Relaxed structures from a DFT study of cleavage through a sheet of Sc on Al sites in the (111) plane of Al (Fm-3m); 3.63 Sc per nm² or 1 per 4 primitive cells of the plane, neutral cell, cut between atomic planes 2.30 Å apart

They can include metastable forms, forms that only their symmetry keeps from distorting, and reference structures, such as a clean host or a free molecule. Many lattices were held, and may come from another functional. Learned potentials proposed many of the starting structures, and made any amorphous part.

A slab (27 Al and 1 Sc atoms), relaxed in r2SCAN with the first 4 atoms held:
28
Lattice="5.6401 0 0 2.82 4.8844 0 0 0 26.3" pbc="T T F"
Al 1.408 0.814 13.158
Al 4.228 0.814 13.158
Al 2.818 3.256 13.158
Al 5.638 3.256 13.158
Al 1.408 0.814 6.217
Al 4.228 0.817 6.206
Al 2.821 3.255 6.206
Al 5.636 3.255 6.206
Al 2.82 1.629 8.533
Al 5.637 1.629 8.533
Al 4.228 4.069 8.533
Al 7.048 4.07 8.531
Al 0 0.001 10.839
Al 2.816 0.001 10.839
Al 1.408 2.44 10.839
Al 4.228 2.442 10.837
Al 2.817 1.628 15.464
Al 5.639 1.628 15.464
Al 4.228 4.072 15.464
Al 7.048 4.07 15.482
Al 4.228 2.442 17.782
Al 7.048 2.444 17.759
Al 5.64 4.884 17.759
Al 8.457 4.884 17.759
Al 4.228 0.824 20.132
Al 2.827 3.251 20.132
Al 5.63 3.251 20.132
Sc 1.408 0.814 20.196

A periodic cell of the crystal with a sheet of the guest (Al27Sc), relaxed in r2SCAN with its height free:
{"group": "R-3m", "cell": {"a": 5.64, "c": 48.834}, "sites": [["Al", "6c", 0, 0, 0.1429], ["Al", "6c", 0, 0, 0.2851], ["Al", "6c", 0, 0, 0.4294], ["Al", "9e", 0, 0.5, 0], ["Al", "18h", 0.0002, 0.5001, 0.1431], ["Al", "18h", 0.0007, 0.5004, 0.4292], ["Al", "18h", 0.0021, 0.501, 0.2844], ["Sc", "3a", 0, 0, 0]]}
